Relaxed structures from a DFT study of interstitial Fe at the coherent twin boundary on (111) in Si (Fd-3m)

They can include metastable forms and reference structures, such as a clean host or a free molecule. Learned potentials proposed many of the starting structures, and made any amorphous part.

A guest at one site (FeSi288, net moment 2 μB), relaxed in r2SCAN:
289
Lattice="11.5496 -6.6682 0 0 13.3363 0 0 0 37.7546" pbc="T T T"
Fe 3.849 2.223 0.772
Si 5.775 -3.33 2.344
Si 9.627 -3.336 2.344
Si 3.85 -0.005 2.345
Si 7.706 -0.003 2.344
Si 1.92 3.338 2.345
Si 5.779 3.337 2.346
Si 9.622 3.332 2.344
Si 0.003 6.668 2.344
Si 3.849 6.677 2.344
Si 7.695 6.669 2.344
Si 11.542 6.665 2.344
Si 1.923 10.007 2.344
Si 7.699 -4.444 3.128
Si 1.919 -1.105 3.123
Si 5.78 -1.105 3.124
Si 9.63 -1.114 3.129
Si 0.002 2.216 3.123
Si 7.697 2.216 3.124
Si 1.932 5.559 3.124
Si 5.767 5.56 3.123
Si 9.618 5.555 3.129
Si -0.001 8.892 3.129
Si 3.849 8.898 3.129
Si 3.849 2.224 3.159
Si 7.698 -4.445 5.485
Si 11.546 -4.445 5.481
Si 5.774 -1.112 5.481
Si 9.623 -1.111 5.485
Si 3.848 2.223 5.507
Si 7.699 2.224 5.481
Si 11.548 2.223 5.485
Si 1.922 5.559 5.481
Si 5.773 5.559 5.481
Si 9.622 5.557 5.485
Si 3.848 8.893 5.485
Si 1.922 12.225 5.481
Si 9.622 -5.556 6.269
Si 3.848 -2.221 6.268
Si 7.698 -2.222 6.269
Si 1.917 1.109 6.271
Si 5.779 1.109 6.27
Si 9.623 1.112 6.269
Si -0.001 4.446 6.268
Si 7.697 4.446 6.268
Si 11.548 4.446 6.269
Si 3.848 4.453 6.27
Si 1.923 7.781 6.269
Si 5.773 7.781 6.269
Si 9.622 -5.556 8.624
Si 3.847 -2.221 8.623
Si 7.697 -2.222 8.624
Si 11.547 -2.222 8.623
Si 1.921 1.112 8.626
Si 5.773 1.112 8.626
Si 9.622 1.112 8.624
Si 3.847 4.447 8.626
Si 7.696 4.446 8.623
Si 11.547 4.446 8.624
Si 1.922 7.781 8.624
Si 5.772 7.781 8.624
Si 5.772 -3.333 9.413
Si 9.622 -3.333 9.413
Si 3.847 0.001 9.413
Si 7.698 0.001 9.414
Si 11.547 0.001 9.413
Si 1.922 3.335 9.413
Si 5.772 3.335 9.413
Si 9.622 3.335 9.413
Si 3.847 6.67 9.414
Si 7.697 6.669 9.413
Si 11.546 6.669 9.414
Si 1.922 10.003 9.413
Si 11.546 -6.667 11.79
Si 5.772 -3.333 11.789
Si 9.622 -3.333 11.789
Si 3.847 0.001 11.789
Si 7.697 0.001 11.79
Si 11.547 0.001 11.789
Si 1.922 3.335 11.789
Si 5.772 3.335 11.789
Si 9.622 3.335 11.789
Si 3.847 6.669 11.79
Si 7.697 6.669 11.789
Si 1.922 10.003 11.789
Si 9.621 -5.556 12.578
Si 3.847 -2.222 12.578
Si 7.697 -2.222 12.578
Si 11.546 -2.222 12.578
Si 1.922 1.112 12.578
Si 5.772 1.112 12.578
Si 9.622 1.112 12.578
Si 3.847 4.446 12.578
Si 7.697 4.446 12.578
Si 11.546 4.446 12.578
Si 1.922 7.781 12.578
Si 5.772 7.781 12.578
Si 9.622 -5.556 14.933
Si 3.847 -2.222 14.933
Si 7.697 -2.222 14.933
Si 11.547 -2.222 14.933
Si 1.922 1.112 14.933
Si 5.772 1.112 14.933
Si 9.622 1.112 14.933
Si 3.847 4.446 14.933
Si 7.697 4.446 14.933
Si 11.547 4.446 14.933
Si 1.922 7.78 14.933
Si 5.772 7.78 14.933
Si 7.697 -4.445 15.718
Si 11.547 -4.445 15.718
Si 1.922 -1.111 15.718
Si 5.772 -1.111 15.718
Si 9.622 -1.111 15.718
Si 3.847 2.223 15.718
Si 7.697 2.223 15.718
Si 11.547 2.223 15.718
Si 1.922 5.557 15.718
Si 5.772 5.558 15.718
Si 9.622 5.557 15.718
Si 3.847 8.892 15.718
Si 7.698 -4.445 18.076
Si 11.548 -4.445 18.075
Si 1.923 -1.111 18.075
Si 5.773 -1.111 18.075
Si 9.623 -1.111 18.075
Si 3.848 2.223 18.076
Si 7.698 2.223 18.075
Si 11.548 2.223 18.076
Si 1.923 5.557 18.075
Si 5.773 5.557 18.075
Si 9.623 5.557 18.075
Si 3.848 8.891 18.075
Si 11.548 -6.668 18.861
Si 5.773 -3.334 18.861
Si 9.623 -3.334 18.861
Si 3.848 0 18.861
Si 7.698 0 18.861
Si 11.548 0 18.861
Si 1.923 3.334 18.861
Si 5.773 3.334 18.861
Si 9.623 3.334 18.861
Si 3.848 6.669 18.861
Si 7.698 6.669 18.861
Si 1.923 10.003 18.861
Si 5.774 -3.334 21.218
Si 9.624 -3.334 21.218
Si -0.001 0 21.218
Si 3.849 0 21.218
Si 7.699 0 21.218
Si 1.924 3.334 21.218
Si 5.774 3.334 21.218
Si 9.624 3.334 21.218
Si -0.001 6.668 21.218
Si 3.849 6.668 21.218
Si 7.699 6.668 21.218
Si 1.924 10.002 21.218
Si 9.624 -5.557 22.004
Si 3.849 -2.223 22.004
Si 7.699 -2.223 22.004
Si 1.924 1.111 22.004
Si 5.774 1.111 22.004
Si 9.624 1.111 22.004
Si -0.001 4.446 22.004
Si 3.849 4.446 22.004
Si 7.699 4.446 22.004
Si 1.924 7.78 22.004
Si 5.774 7.78 22.004
Si -0.001 11.114 22.004
Si 9.625 -5.557 24.361
Si 3.85 -2.223 24.361
Si 7.7 -2.223 24.361
Si 1.925 1.111 24.361
Si 5.775 1.111 24.361
Si 9.625 1.111 24.361
Si 0 4.445 24.361
Si 3.85 4.445 24.361
Si 7.7 4.445 24.361
Si 1.925 7.78 24.361
Si 5.775 7.78 24.361
Si 0 11.114 24.361
Si 7.7 -4.446 25.146
Si 1.925 -1.112 25.146
Si 5.775 -1.112 25.146
Si 9.625 -1.112 25.146
Si 0 2.223 25.146
Si 3.85 2.223 25.146
Si 7.7 2.223 25.146
Si 1.925 5.557 25.146
Si 5.775 5.557 25.146
Si 9.625 5.557 25.146
Si 0 8.891 25.146
Si 3.85 8.891 25.146
Si 7.701 -4.445 27.502
Si 1.926 -1.112 27.501
Si 5.776 -1.112 27.501
Si 9.626 -1.111 27.502
Si 0.001 2.223 27.501
Si 3.851 2.223 27.502
Si 7.701 2.223 27.501
Si 1.926 5.557 27.501
Si 5.776 5.557 27.501
Si 9.626 5.557 27.502
Si 0.001 8.891 27.502
Si 3.851 8.891 27.502
Si 5.776 -3.334 28.291
Si 9.625 -3.334 28.291
Si 0.001 0 28.29
Si 3.851 0 28.29
Si 7.701 0 28.29
Si 1.926 3.334 28.29
Si 5.776 3.334 28.29
Si 9.626 3.334 28.291
Si 0.001 6.668 28.291
Si 3.851 6.668 28.29
Si 7.701 6.668 28.291
Si 1.926 10.002 28.291
Si 5.776 -3.334 30.667
Si 9.626 -3.334 30.667
Si 0.001 0 30.666
Si 3.851 -0.001 30.666
Si 7.7 0 30.665
Si 1.925 3.334 30.665
Si 5.777 3.335 30.666
Si 9.626 3.334 30.667
Si 0.001 6.668 30.667
Si 3.851 6.668 30.665
Si 7.701 6.668 30.667
Si 1.926 10.002 30.667
Si 7.701 -4.445 31.457
Si 1.926 -1.111 31.455
Si 5.776 -1.111 31.455
Si 9.625 -1.111 31.454
Si 0.002 2.222 31.455
Si 3.851 2.223 31.451
Si 7.701 2.222 31.455
Si 1.927 5.557 31.455
Si 5.776 5.557 31.455
Si 9.626 5.557 31.454
Si 0.001 8.891 31.457
Si 3.851 8.89 31.454
Si 7.7 -4.445 33.813
Si 1.925 -1.108 33.811
Si 5.776 -1.108 33.811
Si 9.624 -1.111 33.81
Si 0.003 2.221 33.811
Si 3.851 2.223 33.804
Si 7.698 2.221 33.811
Si 1.929 5.556 33.811
Si 5.772 5.556 33.811
Si 9.627 5.558 33.81
Si 0.001 8.891 33.813
Si 3.851 8.89 33.81
Si 9.627 -5.556 34.597
Si 3.851 -2.221 34.589
Si 7.7 -2.222 34.597
Si 1.933 1.115 34.596
Si 5.769 1.115 34.596
Si 9.624 1.112 34.597
Si 0.002 4.445 34.589
Si 3.851 4.438 34.596
Si 7.7 4.445 34.589
Si 1.926 7.779 34.597
Si 5.775 7.779 34.597
Si 0.002 11.115 34.597
Si 11.532 -2.213 36.946
Si 1.921 1.109 36.95
Si 5.78 1.109 36.95
Si 3.849 4.452 36.95
Si 7.717 4.456 36.946
Si 3.849 11.093 36.946
Si 9.628 -5.558 36.954
Si 7.699 -2.219 36.954
Si 9.622 1.111 36.954
Si 1.928 7.778 36.954
Si 5.773 7.778 36.954
Si 0 11.118 36.954
Si 5.78 -3.335 37.742
Si 9.62 -3.337 37.742
Si 0.003 0.002 37.747
Si 3.85 -0.03 37.728
Si 7.698 0.002 37.747
Si 1.899 3.35 37.728
Si 5.8 3.349 37.728
Si 9.629 3.332 37.742
Si 0.001 6.674 37.742
Si 3.85 6.667 37.747
Si 7.7 6.674 37.742
Si 1.92 10 37.742

A guest at one site (FeSi288, net moment 2 μB), relaxed in r2SCAN:
289
Lattice="11.5496 -6.6682 0 0 13.3363 0 0 0 37.7546" pbc="T T T"
Si 5.776 -3.335 2.34
Si 9.617 -3.33 2.329
Si 3.855 -0.003 2.334
Si 7.702 0 2.34
Si 1.927 3.337 2.334
Si 5.786 3.338 2.329
Si 9.627 3.333 2.34
Si 0.001 6.667 2.34
Si 3.852 6.667 2.34
Si 7.701 6.668 2.34
Si 11.548 6.665 2.334
Si 1.927 9.991 2.329
Si 7.701 -4.446 3.127
Si 11.542 -4.441 3.102
Si 5.778 -1.113 3.127
Si 9.626 -1.111 3.127
Si 3.861 2.227 3.102
Si 7.702 2.222 3.127
Si 1.927 5.557 3.127
Si 5.777 5.557 3.127
Si 9.625 5.555 3.127
Si 0.002 8.889 3.127
Si 3.852 8.889 3.127
Si 1.927 12.214 3.102
Si 7.701 -4.446 5.486
Si 11.521 -4.429 5.453
Si 5.778 -1.113 5.485
Si 9.626 -1.112 5.486
Si 3.882 2.239 5.453
Si 7.702 2.222 5.486
Si 1.927 5.557 5.485
Si 5.777 5.556 5.486
Si 9.625 5.555 5.484
Si 0.001 8.889 5.486
Si 3.852 8.889 5.486
Si 1.927 12.189 5.453
Si 1.927 1.11 6.106
Si 3.856 -2.225 6.275
Si 7.702 -2.224 6.273
Si 5.78 1.107 6.275
Si 9.626 1.11 6.273
Si 0.003 4.449 6.275
Si 3.851 4.449 6.275
Si 7.701 4.444 6.273
Si 11.547 4.443 6.275
Si 1.927 7.779 6.273
Si 5.777 7.779 6.273
Si 9.623 7.775 6.275
Si 1.927 1.111 8.405
Si 9.639 -5.557 8.634
Si 3.844 -2.214 8.634
Si 7.7 -2.223 8.628
Si 5.764 1.112 8.634
Si 9.626 1.111 8.63
Si 0.006 4.433 8.634
Si 3.846 4.433 8.634
Si 7.702 4.445 8.628
Si 1.927 7.777 8.628
Si 5.777 7.779 8.63
Si 0.009 11.123 8.634
Si 5.772 -3.332 9.415
Si 9.625 -3.335 9.416
Si 0.027 0.013 9.418
Si 3.827 0.013 9.418
Si 7.697 0.001 9.415
Si 1.926 3.305 9.418
Si 5.777 3.333 9.416
Si 9.63 3.337 9.415
Si 0.003 6.662 9.415
Si 3.851 6.662 9.415
Si 7.706 6.669 9.415
Si 1.927 10 9.416
Fe 1.926 1.11 10.601
Si 5.772 -3.332 11.789
Si 9.625 -3.334 11.788
Si 0.026 0.013 11.787
Si 3.827 0.013 11.787
Si 7.696 0.001 11.789
Si 1.927 3.305 11.786
Si 5.777 3.334 11.788
Si 9.63 3.337 11.789
Si 0.003 6.662 11.789
Si 3.851 6.662 11.789
Si 7.706 6.669 11.789
Si 1.927 10 11.788
Si 9.639 -5.556 12.57
Si 3.844 -2.214 12.57
Si 7.7 -2.223 12.576
Si 5.764 1.112 12.57
Si 9.626 1.11 12.574
Si 0.006 4.433 12.57
Si 3.847 4.433 12.57
Si 7.703 4.445 12.576
Si 1.926 7.777 12.576
Si 5.776 7.778 12.574
Si 0.009 11.123 12.57
Si 1.927 1.11 12.797
Si 3.856 -2.225 14.929
Si 7.702 -2.224 14.931
Si 5.78 1.107 14.929
Si 9.627 1.111 14.931
Si 0.003 4.449 14.929
Si 3.851 4.449 14.929
Si 7.701 4.444 14.932
Si 11.547 4.443 14.929
Si 1.927 7.779 14.931
Si 5.777 7.779 14.931
Si 9.623 7.776 14.929
Si 1.927 1.111 15.097
Si 7.701 -4.446 15.718
Si 5.778 -1.113 15.72
Si 9.626 -1.112 15.718
Si 7.702 2.222 15.718
Si 1.927 5.557 15.72
Si 5.777 5.556 15.718
Si 9.625 5.555 15.72
Si 0.002 8.889 15.718
Si 3.852 8.889 15.718
Si 11.521 -4.429 15.751
Si 3.882 2.239 15.751
Si 1.927 12.189 15.751
Si 7.701 -4.446 18.077
Si 11.543 -4.441 18.102
Si 5.778 -1.113 18.077
Si 9.626 -1.111 18.077
Si 3.861 2.227 18.102
Si 7.703 2.222 18.077
Si 1.927 5.557 18.077
Si 5.777 5.557 18.077
Si 9.625 5.555 18.077
Si 0.002 8.889 18.077
Si 3.852 8.889 18.077
Si 1.927 12.214 18.102
Si 5.776 -3.335 18.864
Si 9.617 -3.33 18.875
Si 3.855 -0.003 18.87
Si 7.702 0 18.864
Si 1.927 3.337 18.87
Si 5.785 3.338 18.875
Si 9.627 3.333 18.864
Si 0.001 6.667 18.864
Si 3.852 6.667 18.864
Si 7.701 6.668 18.864
Si 11.548 6.665 18.87
Si 1.927 9.991 18.875
Si 5.776 -3.335 21.221
Si 9.623 -3.332 21.23
Si 0.001 -0.001 21.226
Si 3.853 -0.001 21.226
Si 7.702 0 21.221
Si 1.927 3.335 21.226
Si 5.781 3.336 21.23
Si 9.627 3.333 21.221
Si 0.002 6.667 21.221
Si 3.852 6.667 21.221
Si 7.702 6.668 21.221
Si 1.927 9.997 21.23
Si 9.625 -5.557 22.009
Si 3.852 -2.225 22.009
Si 7.698 -2.222 22.011
Si 1.927 1.111 22.008
Si 5.778 1.111 22.009
Si 9.626 1.111 22.007
Si 0.001 4.446 22.009
Si 3.853 4.446 22.009
Si 7.705 4.447 22.011
Si 1.927 7.775 22.011
Si 5.777 7.779 22.007
Si 0.001 11.112 22.009
Si 9.626 -5.557 24.366
Si 3.852 -2.224 24.366
Si 7.7 -2.222 24.367
Si 1.927 1.111 24.365
Si 5.777 1.111 24.366
Si 9.627 1.111 24.364
Si 0.002 4.445 24.366
Si 3.852 4.445 24.366
Si 7.703 4.446 24.367
Si 1.927 7.777 24.367
Si 5.777 7.779 24.364
Si 0.002 11.113 24.366
Si 7.701 -4.446 25.149
Si 1.927 -1.112 25.149
Si 9.626 -1.112 25.149
Si 0.002 2.222 25.149
Si 3.852 2.222 25.149
Si 7.702 2.222 25.149
Si 5.777 5.556 25.149
Si 0.002 8.89 25.149
Si 3.852 8.89 25.149
Si 5.776 -1.112 25.151
Si 1.927 5.555 25.151
Si 9.627 5.557 25.151
Si 7.702 -4.446 27.504
Si 1.927 -1.112 27.503
Si 5.776 -1.111 27.505
Si 9.627 -1.112 27.504
Si 0.002 2.222 27.503
Si 3.852 2.222 27.503
Si 7.702 2.222 27.504
Si 1.927 5.556 27.505
Si 5.777 5.557 27.504
Si 9.627 5.557 27.505
Si 0.002 8.89 27.504
Si 3.852 8.89 27.504
Si 5.776 -3.335 28.292
Si 9.626 -3.335 28.292
Si 0.002 0 28.292
Si 3.851 0 28.292
Si 7.702 0 28.292
Si 1.927 3.333 28.292
Si 5.777 3.334 28.292
Si 9.627 3.333 28.292
Si 0.002 6.668 28.292
Si 3.852 6.668 28.292
Si 7.702 6.668 28.292
Si 1.927 10.002 28.292
Si 5.776 -3.335 30.667
Si 9.626 -3.335 30.667
Si 0.002 0 30.667
Si 3.851 0 30.667
Si 7.702 0 30.667
Si 1.927 3.333 30.667
Si 5.777 3.334 30.667
Si 9.627 3.333 30.667
Si 0.002 6.667 30.667
Si 3.852 6.667 30.667
Si 7.702 6.668 30.667
Si 1.927 10.002 30.667
Si 7.702 -4.446 31.455
Si 1.927 -1.112 31.455
Si 5.776 -1.112 31.454
Si 9.627 -1.112 31.455
Si 0.002 2.222 31.455
Si 3.852 2.222 31.455
Si 7.702 2.222 31.455
Si 1.927 5.556 31.454
Si 5.777 5.557 31.455
Si 9.627 5.557 31.454
Si 0.002 8.89 31.455
Si 3.852 8.89 31.455
Si 7.701 -4.446 33.809
Si 1.927 -1.112 33.81
Si 5.776 -1.112 33.808
Si 9.626 -1.112 33.81
Si 0.002 2.222 33.81
Si 3.852 2.222 33.81
Si 7.702 2.222 33.809
Si 1.927 5.555 33.808
Si 5.777 5.556 33.81
Si 9.627 5.557 33.808
Si 0.002 8.89 33.809
Si 3.852 8.89 33.809
Si 9.626 -5.557 34.593
Si 3.852 -2.224 34.593
Si 7.7 -2.222 34.592
Si 1.927 1.111 34.594
Si 5.777 1.111 34.593
Si 9.627 1.111 34.595
Si 0.002 4.445 34.593
Si 3.852 4.445 34.593
Si 7.703 4.446 34.592
Si 1.927 7.777 34.592
Si 5.777 7.779 34.595
Si 0.002 11.113 34.593
Si 9.625 -5.557 36.949
Si 3.852 -2.225 36.949
Si 7.698 -2.222 36.948
Si 5.778 1.111 36.949
Si 0.001 4.446 36.949
Si 3.853 4.446 36.949
Si 7.705 4.447 36.948
Si 1.927 7.775 36.948
Si 0.001 11.112 36.949
Si 1.927 1.111 36.951
Si 9.626 1.111 36.952
Si 5.776 7.779 36.952
Si 5.776 -3.335 37.737
Si 9.623 -3.332 37.729
Si 0.001 -0.001 37.733
Si 3.853 -0.001 37.733
Si 7.702 0 37.737
Si 1.927 3.335 37.733
Si 5.781 3.336 37.729
Si 9.627 3.333 37.737
Si 0.002 6.667 37.737
Si 3.852 6.667 37.737
Si 7.702 6.668 37.737
Si 1.927 9.997 37.729

A guest at one site (FeSi288, net moment 2 μB), relaxed in r2SCAN:
289
Lattice="11.5496 -6.6682 0 0 13.3363 0 0 0 37.7546" pbc="T T T"
Si 5.775 -3.333 2.341
Si 9.63 -3.335 2.342
Si 0.001 0 2.336
Si 3.849 -0.002 2.342
Si 7.701 0 2.344
Si 1.923 3.333 2.342
Si 5.778 3.335 2.341
Si 9.625 3.338 2.342
Si 0.001 6.667 2.341
Si 3.851 6.668 2.344
Si 7.704 6.666 2.342
Si 1.927 10.006 2.342
Si 7.702 -4.446 3.12
Si 1.92 -1.108 3.128
Si 5.775 -1.111 3.128
Si 9.627 -1.112 3.128
Si 0.002 2.216 3.128
Si 3.851 2.223 3.12
Si 7.702 2.224 3.128
Si 1.926 5.556 3.128
Si 5.778 5.557 3.128
Si 9.632 5.561 3.129
Si 0.002 8.892 3.12
Si 3.851 8.892 3.128
Si 7.682 -4.435 5.476
Si 1.932 -1.115 5.482
Si 5.774 -1.112 5.486
Si 9.629 -1.114 5.486
Si 0.001 2.229 5.482
Si 3.869 2.233 5.476
Si 7.702 2.226 5.486
Si 1.924 5.555 5.486
Si 5.78 5.555 5.486
Si 9.621 5.554 5.482
Si 0.001 8.87 5.476
Si 3.851 8.895 5.486
Si 9.599 -5.541 6.258
Si 3.85 -2.221 6.278
Si 7.702 -2.218 6.272
Si 1.953 1.127 6.258
Si 5.781 1.109 6.272
Si 9.621 1.109 6.272
Si 0.002 4.443 6.278
Si 7.704 4.447 6.278
Si 3.851 4.451 6.272
Si 1.931 7.777 6.272
Si 5.771 7.777 6.272
Si 0.002 11.082 6.258
Fe 0.001 0 7.036
Si 9.621 -5.554 8.627
Si 3.857 -2.227 8.628
Si 7.704 -2.224 8.627
Si 1.931 1.114 8.627
Si 5.774 1.108 8.627
Si 9.625 1.114 8.627
Si 3.847 4.444 8.627
Si 7.695 4.442 8.628
Si 0.001 4.452 8.628
Si 1.927 7.783 8.627
Si 5.778 7.777 8.627
Si 0.001 11.108 8.627
Si 5.781 -3.337 9.416
Si 9.633 -3.333 9.411
Si 0.001 0 9.439
Si 3.849 -0.007 9.411
Si 7.701 0 9.415
Si 1.919 3.335 9.411
Si 5.771 3.331 9.416
Si 9.621 3.339 9.411
Si 0.002 6.674 9.416
Si 3.851 6.668 9.415
Si 7.703 6.661 9.411
Si 1.931 10.007 9.411
Si 5.777 -3.335 11.792
Si 9.628 -3.332 11.787
Si 0.001 0 11.814
Si 3.853 -0.003 11.787
Si 7.701 0 11.791
Si 1.925 3.336 11.787
Si 5.775 3.333 11.792
Si 9.623 3.334 11.787
Si 0.001 6.669 11.792
Si 3.851 6.668 11.791
Si 7.7 6.665 11.787
Si 1.929 10.002 11.787
Si 9.62 -5.554 12.578
Si 3.852 -2.223 12.58
Si 7.702 -2.223 12.579
Si 1.932 1.115 12.578
Si 5.775 1.11 12.579
Si 9.625 1.112 12.579
Si 0.001 4.446 12.58
Si 3.85 4.445 12.579
Si 7.7 4.445 12.58
Si 1.927 7.78 12.579
Si 5.776 7.778 12.579
Si 0.001 11.106 12.578
Si 9.625 -5.556 14.934
Si 3.852 -2.223 14.935
Si 7.702 -2.223 14.934
Si 1.927 1.112 14.934
Si 5.776 1.111 14.934
Si 9.626 1.112 14.934
Si 0.002 4.446 14.935
Si 3.851 4.445 14.934
Si 7.701 4.445 14.935
Si 1.927 7.78 14.934
Si 5.777 7.779 14.934
Si 0.001 11.113 14.934
Si 7.701 -4.445 15.72
Si 1.926 -1.112 15.718
Si 5.777 -1.112 15.72
Si 9.626 -1.111 15.72
Si 0.001 2.223 15.718
Si 3.852 2.223 15.72
Si 7.701 2.222 15.72
Si 1.926 5.557 15.72
Si 5.776 5.556 15.72
Si 9.626 5.557 15.718
Si 0.001 8.89 15.72
Si 3.852 8.89 15.72
Si 7.701 -4.445 18.077
Si 1.926 -1.111 18.076
Si 5.777 -1.111 18.077
Si 9.626 -1.111 18.077
Si 0.002 2.222 18.076
Si 3.851 2.223 18.077
Si 7.701 2.223 18.077
Si 1.927 5.557 18.077
Si 5.776 5.557 18.077
Si 9.626 5.557 18.076
Si 0.002 8.891 18.077
Si 3.852 8.891 18.077
Si 5.776 -3.334 18.863
Si 9.626 -3.334 18.862
Si 0.001 0 18.862
Si 3.851 0 18.862
Si 7.701 0 18.863
Si 1.926 3.334 18.862
Si 5.776 3.334 18.863
Si 9.626 3.334 18.862
Si 0.001 6.668 18.863
Si 3.851 6.668 18.863
Si 7.701 6.668 18.862
Si 1.926 10.002 18.862
Si 5.776 -3.334 21.22
Si 9.626 -3.334 21.219
Si 0.001 0 21.219
Si 3.851 0 21.219
Si 7.701 0 21.22
Si 1.926 3.334 21.219
Si 5.776 3.334 21.22
Si 9.626 3.334 21.219
Si 0.001 6.668 21.22
Si 3.851 6.668 21.22
Si 7.701 6.668 21.219
Si 1.926 10.003 21.219
Si 9.626 -5.557 22.005
Si 3.851 -2.223 22.005
Si 7.701 -2.223 22.005
Si 1.926 1.111 22.005
Si 5.776 1.111 22.005
Si 9.626 1.112 22.005
Si 0.001 4.445 22.005
Si 3.851 4.445 22.005
Si 7.701 4.445 22.005
Si 1.926 7.78 22.005
Si 5.776 7.779 22.005
Si 0.001 11.114 22.005
Si 9.626 -5.557 24.362
Si 3.851 -2.222 24.362
Si 7.701 -2.223 24.362
Si 1.926 1.112 24.362
Si 5.776 1.112 24.362
Si 9.626 1.112 24.362
Si 0.002 4.446 24.362
Si 3.851 4.446 24.362
Si 7.701 4.446 24.362
Si 1.926 7.78 24.362
Si 5.776 7.78 24.362
Si 0.002 11.114 24.362
Si 7.701 -4.445 25.147
Si 1.926 -1.111 25.147
Si 5.776 -1.111 25.147
Si 9.626 -1.111 25.147
Si 0.001 2.223 25.147
Si 3.851 2.223 25.147
Si 7.701 2.223 25.147
Si 1.926 5.557 25.147
Si 5.776 5.557 25.147
Si 9.626 5.557 25.147
Si 0.001 8.891 25.147
Si 3.851 8.891 25.147
Si 7.701 -4.445 27.502
Si 1.927 -1.111 27.502
Si 5.777 -1.111 27.502
Si 9.626 -1.111 27.502
Si 0.002 2.223 27.502
Si 3.852 2.223 27.502
Si 7.701 2.223 27.502
Si 1.927 5.557 27.502
Si 5.777 5.557 27.502
Si 9.626 5.557 27.502
Si 0.002 8.891 27.502
Si 3.852 8.891 27.502
Si 5.776 -3.334 28.291
Si 9.626 -3.334 28.291
Si 0.002 0 28.291
Si 3.851 0 28.291
Si 7.701 0 28.291
Si 1.926 3.334 28.291
Si 5.776 3.334 28.291
Si 9.626 3.334 28.291
Si 0.002 6.668 28.291
Si 3.851 6.668 28.291
Si 7.701 6.668 28.291
Si 1.926 10.002 28.291
Si 5.776 -3.334 30.667
Si 9.626 -3.334 30.667
Si 0.002 0 30.667
Si 3.851 0 30.667
Si 7.701 0 30.667
Si 1.927 3.334 30.667
Si 5.776 3.334 30.667
Si 9.626 3.334 30.667
Si 0.002 6.668 30.667
Si 3.851 6.668 30.667
Si 7.701 6.669 30.667
Si 1.926 10.002 30.667
Si 7.701 -4.445 31.456
Si 1.927 -1.111 31.456
Si 5.777 -1.111 31.456
Si 9.626 -1.111 31.456
Si 0.002 2.223 31.456
Si 3.852 2.223 31.456
Si 7.702 2.223 31.456
Si 1.927 5.557 31.456
Si 5.776 5.557 31.456
Si 9.626 5.557 31.456
Si 0.002 8.891 31.456
Si 3.852 8.891 31.456
Si 7.701 -4.445 33.811
Si 1.926 -1.111 33.811
Si 5.776 -1.111 33.811
Si 9.626 -1.111 33.811
Si 0.001 2.223 33.811
Si 3.852 2.223 33.811
Si 7.701 2.223 33.811
Si 1.927 5.557 33.811
Si 5.776 5.557 33.811
Si 9.626 5.557 33.811
Si 0.001 8.891 33.811
Si 3.851 8.891 33.811
Si 9.626 -5.556 34.596
Si 3.851 -2.222 34.595
Si 7.701 -2.222 34.596
Si 1.927 1.112 34.596
Si 5.777 1.112 34.596
Si 9.626 1.111 34.596
Si 0.002 4.446 34.595
Si 3.852 4.446 34.596
Si 7.701 4.446 34.595
Si 1.927 7.78 34.596
Si 5.776 7.78 34.596
Si 0.002 11.114 34.596
Si 9.626 -5.556 36.953
Si 3.851 -2.222 36.952
Si 7.701 -2.222 36.954
Si 1.927 1.112 36.953
Si 5.776 1.111 36.954
Si 9.626 1.112 36.954
Si 0.001 4.445 36.952
Si 3.851 4.446 36.954
Si 7.701 4.446 36.952
Si 1.927 7.78 36.954
Si 5.776 7.779 36.954
Si 0.001 11.113 36.953
Si 5.776 -3.333 37.738
Si 9.627 -3.334 37.739
Si 0.002 0 37.736
Si 3.851 0 37.739
Si 7.701 0 37.74
Si 1.926 3.334 37.739
Si 5.777 3.335 37.738
Si 9.626 3.335 37.739
Si 0.002 6.668 37.738
Si 3.852 6.668 37.74
Si 7.702 6.668 37.739
Si 1.927 10.003 37.739
